Relaxed point defects in Sc5Cu4Mg (P4/m)

Each is one defect in a periodic cell, named by the atoms that it adds and removes. Nearby atoms may have rearranged, and its site needn't be the most stable one. Unless it was free, the lattice is the bulk crystal's, which may come from another functional.

One Sc vacancy (Cu24Mg6Sc29), relaxed in r2SCAN:
59
Lattice="-7.3621 -7.3621 0 0 7.3621 10.2558 -14.7241 14.7241 20.5115" pbc="T T T"
Cu -2.749 0.967 3.277
Cu -4.554 -0.986 3.661
Sc -6.343 -2.383 5.127
Sc -4.834 1.321 5.223
Sc -1.321 2.491 5.224
Mg -7.357 -0.008 6.82
Cu -0.979 4.569 6.964
Cu -6.379 2.79 7.074
Sc -3.751 3.665 7.642
Sc -9.624 -1.03 8.603
Sc -8.574 2.442 8.614
Sc -6.476 5.034 8.604
Cu -4.495 6.247 10.016
Cu -6.333 2.812 10.07
Mg -14.743 0.05 10.32
Sc -11.044 3.678 10.395
Cu -10.082 0.903 10.482
Cu -8.344 4.617 10.513
Sc -5.951 4.835 11.934
Sc -8.325 2.411 12.009
Sc -9.761 6.414 11.997
Sc -4.917 8.253 12.003
Cu -13.73 2.743 13.469
Sc -11.041 3.678 13.515
Cu -11.952 6.393 13.525
Cu -8.341 4.598 13.558
Mg -7.353 7.358 13.689
Cu -10.128 8.344 13.904
Sc -12.341 8.338 15.419
Sc -8.315 9.742 15.383
Sc -13.406 4.881 15.484
Sc -9.889 6.042 15.479
Cu -8.36 11.94 16.934
Cu -10.119 8.332 16.975
Cu -13.731 10.162 16.988
Sc -11.02 11.037 17.066
Mg -14.735 7.429 17.17
Cu -11.921 6.368 17.374
Sc -12.226 8.576 18.878
Sc -15.673 9.887 18.945
Sc -13.478 12.292 18.852
Sc -9.839 13.5 18.88
Cu -17.54 8.468 20.29
Mg -14.677 14.793 20.628
Cu -13.686 10.079 20.834
Cu -18.484 11.014 20.771
Cu -11.975 13.75 20.765
Sc -19.519 8.787 22.195
Sc -16.159 9.925 22.202
Sc -17.263 13.265 22.189
Sc -13.723 12.325 22.274
Mg -14.708 14.725 23.936
Cu -15.687 11.951 24.132
Cu -21.105 10.13 24.151
Sc -18.385 11.051 24.191
Sc -17.06 13.759 25.663
Cu -19.279 13.72 27.184
Cu -17.485 15.744 27.639
Sc -19.767 15.628 29.108

One Mg vacancy (Cu24Mg5Sc30), relaxed in r2SCAN:
59
Lattice="-7.3621 -7.3621 0 0 7.3621 10.2558 -14.7241 14.7241 20.5115" pbc="T T T"
Sc -3.681 -3.679 0.004
Sc -2.325 -1.038 1.68
Cu -4.528 -0.994 3.399
Cu -2.792 0.991 3.396
Sc -6.267 -2.386 5.129
Sc -4.975 1.095 5.129
Mg -7.362 0.002 6.721
Cu -6.373 2.793 6.864
Sc -3.681 3.683 6.855
Cu -0.99 4.572 6.864
Sc -6.296 5.005 8.541
Sc -9.69 -1.041 8.579
Sc -8.403 2.327 8.58
Cu -10.254 1.038 10.256
Cu -6.326 2.893 10.26
Cu -8.368 4.548 10.257
Cu -4.546 6.358 10.26
Mg -7.362 7.364 10.258
Sc -8.405 2.329 11.937
Sc -6.298 5.006 11.975
Sc -9.721 6.297 11.975
Sc -5.004 8.43 11.975
Cu -13.728 2.836 13.658
Sc -11.043 3.683 13.661
Cu -8.359 4.53 13.658
Cu -11.933 6.374 13.652
Mg -7.362 7.364 13.706
Cu -10.197 8.36 13.655
Sc -13.631 4.976 15.388
Sc -9.75 6.271 15.384
Sc -12.337 8.459 15.387
Sc -8.458 9.752 15.384
Cu -11.89 6.368 17.114
Mg -14.724 7.364 17.066
Cu -10.154 8.353 17.122
Cu -13.728 10.198 17.117
Sc -11.043 11.045 17.113
Cu -8.358 11.891 17.117
Sc -17.082 6.3 18.797
Sc -12.367 8.428 18.797
Sc -15.791 9.722 18.797
Sc -13.684 12.401 18.836
Cu -17.541 8.369 20.515
Cu -13.719 10.18 20.512
Sc -11.043 11.045 20.512
Cu -15.761 11.834 20.516
Cu -11.833 13.689 20.512
Sc -15.789 9.721 22.231
Sc -13.681 12.398 22.193
Sc -12.399 15.766 22.192
Cu -21.097 10.155 23.905
Sc -18.405 11.045 23.915
Cu -15.714 11.934 23.905
Mg -14.724 14.726 24.051
Sc -17.112 13.63 25.643
Sc -15.817 17.113 25.643
Cu -19.295 13.736 27.378
Cu -17.558 15.722 27.37
Sc -19.759 15.769 29.091

One Cu vacancy (Cu23Mg6Sc30), relaxed in r2SCAN:
59
Lattice="-7.3621 -7.3621 0 0 7.3621 10.2558 -14.7241 14.7241 20.5115" pbc="T T T"
Sc -2.427 -1.094 1.7
Cu -2.818 0.991 3.4
Cu -4.551 -1 3.462
Sc -6.29 -2.385 5.138
Sc -4.986 1.096 5.131
Cu -6.368 2.811 6.832
Sc -3.681 3.689 6.831
Mg -7.372 -0.004 6.852
Cu -0.994 4.556 6.854
Sc -8.425 2.392 8.535
Sc -6.246 4.995 8.52
Sc -9.789 -1.094 8.556
Cu -10.129 1.024 10.256
Cu -6.348 2.856 10.256
Sc -11.038 3.658 10.256
Cu -8.322 4.562 10.256
Mg -0.024 7.358 10.256
Sc -4.979 8.409 11.943
Sc -8.425 2.392 11.977
Sc -6.246 4.995 11.991
Sc -9.755 6.266 11.968
Cu -13.726 2.798 13.644
Sc -11.051 3.68 13.677
Cu -8.35 4.555 13.671
Cu -11.919 6.369 13.7
Mg -7.359 7.362 13.664
Cu -10.176 8.359 13.664
Sc -13.652 4.977 15.373
Sc -9.731 6.291 15.379
Sc -12.348 8.458 15.38
Sc -8.444 9.744 15.374
Cu -11.913 6.362 17.05
Mg -14.721 7.362 17.104
Cu -10.18 8.353 17.112
Cu -13.726 10.16 17.123
Sc -11.051 11.042 17.091
Cu -8.35 11.917 17.096
Sc -17.118 6.266 18.799
Sc -12.341 8.409 18.825
Sc -15.818 9.738 18.811
Sc -13.638 12.34 18.818
Mg -14.804 7.368 20.512
Cu -17.54 8.339 20.512
Cu -13.729 10.146 20.512
Sc -18.402 10.997 20.512
Cu -15.759 11.92 20.512
Cu -11.923 13.723 20.512
Sc -15.818 9.738 22.212
Sc -13.638 12.34 22.205
Sc -12.352 15.807 22.217
Cu -21.092 10.173 23.935
Sc -18.405 11.052 23.936
Cu -15.718 11.918 23.914
Mg -14.734 14.72 23.916
Sc -17.093 13.653 25.644
Sc -15.807 17.106 25.649
Cu -19.282 13.731 27.323
Cu -17.538 15.721 27.359
Sc -19.714 15.807 29.062
